Relaxed surfaces of Tm2Ge2O7 (P41212)

Miller indices refer to the conventional cell with roughly a = 6.7 Å, c = 12.3 Å. A slab's termination, or an adsorbate's site, needn't be the most stable one. Unless it was free, the lattice is the bulk crystal's, which may come from another functional.

A (001) slab with O added as an adsorbate (8 Ge, 29 O and 8 Tm atoms), relaxed in r2SCAN with the first 30 atoms held:
45
Lattice="6.7247 0 0 0 6.7247 0 0 0 27.8057" pbc="T T F"
O 6.328 6.616 6.223
Tm 4.344 6.439 6.892
O 2.31 0.403 7.272
Ge 0.871 6.114 7.258
O 1.281 4.487 7.552
O 4.546 4.807 8.031
O 4.602 1.037 8.511
O 0.362 6.416 9.09
O 0.538 2.203 9.352
Ge 6.009 1.046 9.534
Tm 2.535 1.106 9.475
Tm 0.922 4.262 9.68
Ge 4.062 4.491 9.661
O 2.952 3.158 9.769
O 2.863 5.706 10.254
O 5.547 4.384 10.574
O 5.238 1.06 11.089
O 2.393 1.205 11.724
O 1.125 3.852 11.973
Tm 2.42 5.851 12.539
Ge 2.349 2.72 12.555
O 0.273 6.212 12.622
O 3.635 3.876 12.684
Ge 5.712 0.642 12.751
Tm 5.783 4.236 12.767
O 4.488 6.235 13.333
O 5.756 2.157 13.582
O 1.875 2.302 14.217
O 2.185 5.703 14.732
O 6.226 4.381 15.051
O 6.276 0.194 15.505
Ge 0.693 5.608 15.634
Tm 4.27 5.829 15.583
Tm 5.888 2.251 15.827
Ge 2.613 2.372 15.812
O 3.833 1.15 15.974
O 3.721 3.711 16.283
O 1.185 2.433 16.798
O 1.2 5.359 17.254
O 4.839 5.482 17.814
O 5.598 2.721 17.972
Ge 4.251 3.809 18.21
Tm 0.786 3.806 18.466
O 2.823 3.546 19.086
O 5.531 5.061 19.108

A (001) slab with O added as an adsorbate (8 Ge, 29 O and 8 Tm atoms), relaxed in r2SCAN with the first 30 atoms held:
45
Lattice="6.7247 0 0 0 6.7247 0 0 0 27.8057" pbc="T T F"
O 6.328 6.616 6.223
Tm 4.344 6.439 6.892
O 2.31 0.403 7.272
Ge 0.871 6.114 7.258
O 1.281 4.487 7.552
O 4.546 4.807 8.031
O 4.602 1.037 8.511
O 0.362 6.416 9.09
O 0.538 2.203 9.352
Ge 6.009 1.046 9.534
Tm 2.535 1.106 9.475
Tm 0.922 4.262 9.68
Ge 4.062 4.491 9.661
O 2.952 3.158 9.769
O 2.863 5.706 10.254
O 5.547 4.384 10.574
O 5.238 1.06 11.089
O 2.393 1.205 11.724
O 1.125 3.852 11.973
Tm 2.42 5.851 12.539
Ge 2.349 2.72 12.555
O 0.273 6.212 12.622
O 3.635 3.876 12.684
Ge 5.712 0.642 12.751
Tm 5.783 4.236 12.767
O 4.488 6.235 13.333
O 5.756 2.157 13.582
O 1.875 2.302 14.217
O 2.185 5.703 14.732
O 6.226 4.381 15.051
O 6.28 0.233 15.458
Ge 0.691 5.635 15.61
Tm 4.29 5.813 15.73
Ge 2.507 2.303 15.821
Tm 5.781 2.257 15.811
O 3.764 1.128 16.062
O 3.643 3.641 16.285
O 1.052 2.45 16.773
O 1.345 5.378 17.191
O 5.613 5.489 17.667
O 5.405 2.811 18.147
Ge 3.896 3.679 18.156
O 4.214 5.443 18.167
Tm 0.586 3.897 18.341
O 2.522 3.335 19.09

A (001) slab with O added as an adsorbate (8 Ge, 29 O and 8 Tm atoms), relaxed in r2SCAN with the first 30 atoms held:
45
Lattice="6.7247 0 0 0 6.7247 0 0 0 27.8057" pbc="T T F"
O 6.328 6.616 6.223
Tm 4.344 6.439 6.892
O 2.31 0.403 7.272
Ge 0.871 6.114 7.258
O 1.281 4.487 7.552
O 4.546 4.807 8.031
O 4.602 1.037 8.511
O 0.362 6.416 9.09
O 0.538 2.203 9.352
Ge 6.009 1.046 9.534
Tm 2.535 1.106 9.475
Tm 0.922 4.262 9.68
Ge 4.062 4.491 9.661
O 2.952 3.158 9.769
O 2.863 5.706 10.254
O 5.547 4.384 10.574
O 5.238 1.06 11.089
O 2.393 1.205 11.724
O 1.125 3.852 11.973
Tm 2.42 5.851 12.539
Ge 2.349 2.72 12.555
O 0.273 6.212 12.622
O 3.635 3.876 12.684
Ge 5.712 0.642 12.751
Tm 5.783 4.236 12.767
O 4.488 6.235 13.333
O 5.756 2.157 13.582
O 1.875 2.302 14.217
O 2.185 5.703 14.732
O 6.226 4.381 15.051
O 6.324 0.189 15.538
Tm 4.28 5.85 15.605
Ge 0.709 5.578 15.664
Tm 5.955 2.248 15.821
Ge 2.645 2.313 15.78
O 3.933 1.187 15.931
O 3.699 3.699 16.223
O 1.263 2.292 16.818
O 1.186 5.239 17.282
O 4.57 5.653 17.776
O 5.67 2.977 17.994
Ge 4.271 4.008 17.988
Tm 0.959 3.64 18.498
O 3.07 3.21 19.059
O 2.384 4.145 19.989

A (001) slab with O added as an adsorbate (8 Ge, 29 O and 8 Tm atoms), relaxed in r2SCAN with the first 30 atoms held:
45
Lattice="6.7247 0 0 0 6.7247 0 0 0 27.8057" pbc="T T F"
O 6.328 6.616 6.223
Tm 4.344 6.439 6.892
O 2.31 0.403 7.272
Ge 0.871 6.114 7.258
O 1.281 4.487 7.552
O 4.546 4.807 8.031
O 4.602 1.037 8.511
O 0.362 6.416 9.09
O 0.538 2.203 9.352
Ge 6.009 1.046 9.534
Tm 2.535 1.106 9.475
Tm 0.922 4.262 9.68
Ge 4.062 4.491 9.661
O 2.952 3.158 9.769
O 2.863 5.706 10.254
O 5.547 4.384 10.574
O 5.238 1.06 11.089
O 2.393 1.205 11.724
O 1.125 3.852 11.973
Tm 2.42 5.851 12.539
Ge 2.349 2.72 12.555
O 0.273 6.212 12.622
O 3.635 3.876 12.684
Ge 5.712 0.642 12.751
Tm 5.783 4.236 12.767
O 4.488 6.235 13.333
O 5.756 2.157 13.582
O 1.875 2.302 14.217
O 2.185 5.703 14.732
O 6.226 4.381 15.051
O 6.318 0.192 15.52
Ge 0.701 5.586 15.648
Tm 4.28 5.855 15.606
O 3.938 1.216 15.788
Tm 5.935 2.241 15.799
Ge 2.67 2.366 15.789
O 3.745 3.696 16.422
O 1.273 2.312 16.798
O 1.078 5.216 17.284
O 4.359 5.87 17.76
O 5.758 2.387 18.063
Ge 3.897 4.313 18.226
Tm 0.81 3.593 18.469
O 5.378 3.5 18.945
O 2.708 3.748 19.295

A (001) slab with O added as an adsorbate (8 Ge, 29 O and 8 Tm atoms), relaxed in r2SCAN with the first 30 atoms held:
45
Lattice="6.7247 0 0 0 6.7247 0 0 0 27.8057" pbc="T T F"
O 6.328 6.616 6.223
Tm 4.344 6.439 6.892
O 2.31 0.403 7.272
Ge 0.871 6.114 7.258
O 1.281 4.487 7.552
O 4.546 4.807 8.031
O 4.602 1.037 8.511
O 0.362 6.416 9.09
O 0.538 2.203 9.352
Ge 6.009 1.046 9.534
Tm 2.535 1.106 9.475
Tm 0.922 4.262 9.68
Ge 4.062 4.491 9.661
O 2.952 3.158 9.769
O 2.863 5.706 10.254
O 5.547 4.384 10.574
O 5.238 1.06 11.089
O 2.393 1.205 11.724
O 1.125 3.852 11.973
Tm 2.42 5.851 12.539
Ge 2.349 2.72 12.555
O 0.273 6.212 12.622
O 3.635 3.876 12.684
Ge 5.712 0.642 12.751
Tm 5.783 4.236 12.767
O 4.488 6.235 13.333
O 5.756 2.157 13.582
O 1.875 2.302 14.217
O 2.185 5.703 14.732
O 6.226 4.381 15.051
O 6.322 0.198 15.549
Tm 4.281 5.83 15.615
Ge 0.704 5.586 15.657
Ge 2.637 2.318 15.781
Tm 5.898 2.258 15.828
O 3.903 1.169 15.95
O 3.711 3.68 16.248
O 1.206 2.305 16.767
O 1.214 5.217 17.27
O 4.652 5.613 17.726
O 5.715 3.01 18.086
Ge 4.261 3.989 18.06
Tm 1.033 3.598 18.441
O 3.007 2.696 18.785
O 3.041 4.07 19.499

A (001) slab (8 Ge, 28 O and 8 Tm atoms), relaxed in HSE06+D4 with the first 30 atoms held:
44
Lattice="6.7247 0 0 0 6.7247 0 0 0 27.8057" pbc="T T F"
O 6.328 6.616 6.223
Tm 4.344 6.439 6.892
O 2.31 0.403 7.272
Ge 0.871 6.114 7.258
O 1.281 4.487 7.552
O 4.546 4.807 8.031
O 4.602 1.037 8.511
O 0.362 6.416 9.09
O 0.538 2.203 9.352
Ge 6.009 1.046 9.534
Tm 2.535 1.106 9.475
Tm 0.922 4.262 9.68
Ge 4.062 4.491 9.661
O 2.952 3.158 9.769
O 2.863 5.706 10.254
O 5.547 4.384 10.574
O 5.238 1.06 11.089
O 2.393 1.205 11.724
O 1.125 3.852 11.973
Tm 2.42 5.851 12.539
Ge 2.349 2.72 12.555
O 0.273 6.212 12.622
O 3.635 3.876 12.684
Ge 5.712 0.642 12.751
Tm 5.783 4.236 12.767
O 4.488 6.235 13.333
O 5.756 2.157 13.582
O 1.875 2.302 14.217
O 2.185 5.703 14.732
O 6.226 4.381 15.051
O 6.315 0.201 15.515
Ge 0.697 5.597 15.632
Tm 4.281 5.834 15.616
Ge 2.65 2.319 15.762
Tm 5.904 2.251 15.817
O 3.905 1.168 15.935
O 3.72 3.674 16.198
O 1.245 2.324 16.78
O 1.175 5.279 17.258
O 4.634 5.599 17.736
O 5.673 2.97 18.009
Ge 4.231 3.973 18.02
Tm 0.981 3.649 18.391
O 2.965 3.467 19.049

A (001) slab with O added as an adsorbate (8 Ge, 29 O and 8 Tm atoms), relaxed in HSE06+D4 with the first 30 atoms held:
45
Lattice="6.7247 0 0 0 6.7247 0 0 0 27.8057" pbc="T T F"
O 6.328 6.616 6.223
Tm 4.344 6.439 6.892
O 2.31 0.403 7.272
Ge 0.871 6.114 7.258
O 1.281 4.487 7.552
O 4.546 4.807 8.031
O 4.602 1.037 8.511
O 0.362 6.416 9.09
O 0.538 2.203 9.352
Ge 6.009 1.046 9.534
Tm 2.535 1.106 9.475
Tm 0.922 4.262 9.68
Ge 4.062 4.491 9.661
O 2.952 3.158 9.769
O 2.863 5.706 10.254
O 5.547 4.384 10.574
O 5.238 1.06 11.089
O 2.393 1.205 11.724
O 1.125 3.852 11.973
Tm 2.42 5.851 12.539
Ge 2.349 2.72 12.555
O 0.273 6.212 12.622
O 3.635 3.876 12.684
Ge 5.712 0.642 12.751
Tm 5.783 4.236 12.767
O 4.488 6.235 13.333
O 5.756 2.157 13.582
O 1.875 2.302 14.217
O 2.185 5.703 14.732
O 6.226 4.381 15.051
O 6.275 0.19 15.485
Ge 0.689 5.608 15.619
Tm 4.266 5.838 15.575
Tm 5.899 2.245 15.816
Ge 2.617 2.374 15.802
O 3.839 1.159 15.953
O 3.71 3.715 16.27
O 1.192 2.431 16.785
O 1.19 5.359 17.236
O 4.825 5.483 17.807
O 5.598 2.739 17.948
Ge 4.245 3.813 18.175
Tm 0.79 3.807 18.443
O 2.827 3.545 19.058
O 5.534 5.078 19.065

A (001) slab with O added as an adsorbate (8 Ge, 29 O and 8 Tm atoms), relaxed in HSE06+D4 with the first 30 atoms held:
45
Lattice="6.7247 0 0 0 6.7247 0 0 0 27.8057" pbc="T T F"
O 6.328 6.616 6.223
Tm 4.344 6.439 6.892
O 2.31 0.403 7.272
Ge 0.871 6.114 7.258
O 1.281 4.487 7.552
O 4.546 4.807 8.031
O 4.602 1.037 8.511
O 0.362 6.416 9.09
O 0.538 2.203 9.352
Ge 6.009 1.046 9.534
Tm 2.535 1.106 9.475
Tm 0.922 4.262 9.68
Ge 4.062 4.491 9.661
O 2.952 3.158 9.769
O 2.863 5.706 10.254
O 5.547 4.384 10.574
O 5.238 1.06 11.089
O 2.393 1.205 11.724
O 1.125 3.852 11.973
Tm 2.42 5.851 12.539
Ge 2.349 2.72 12.555
O 0.273 6.212 12.622
O 3.635 3.876 12.684
Ge 5.712 0.642 12.751
Tm 5.783 4.236 12.767
O 4.488 6.235 13.333
O 5.756 2.157 13.582
O 1.875 2.302 14.217
O 2.185 5.703 14.732
O 6.226 4.381 15.051
O 6.324 0.186 15.518
Ge 0.705 5.579 15.65
Tm 4.275 5.86 15.597
Tm 5.96 2.243 15.807
Ge 2.649 2.318 15.77
O 3.936 1.198 15.911
O 3.693 3.703 16.207
O 1.267 2.292 16.801
O 1.175 5.236 17.264
O 4.559 5.649 17.757
O 5.672 2.988 17.97
Ge 4.269 4.007 17.96
Tm 0.958 3.639 18.473
O 3.068 3.213 19.018
O 2.399 4.121 19.954
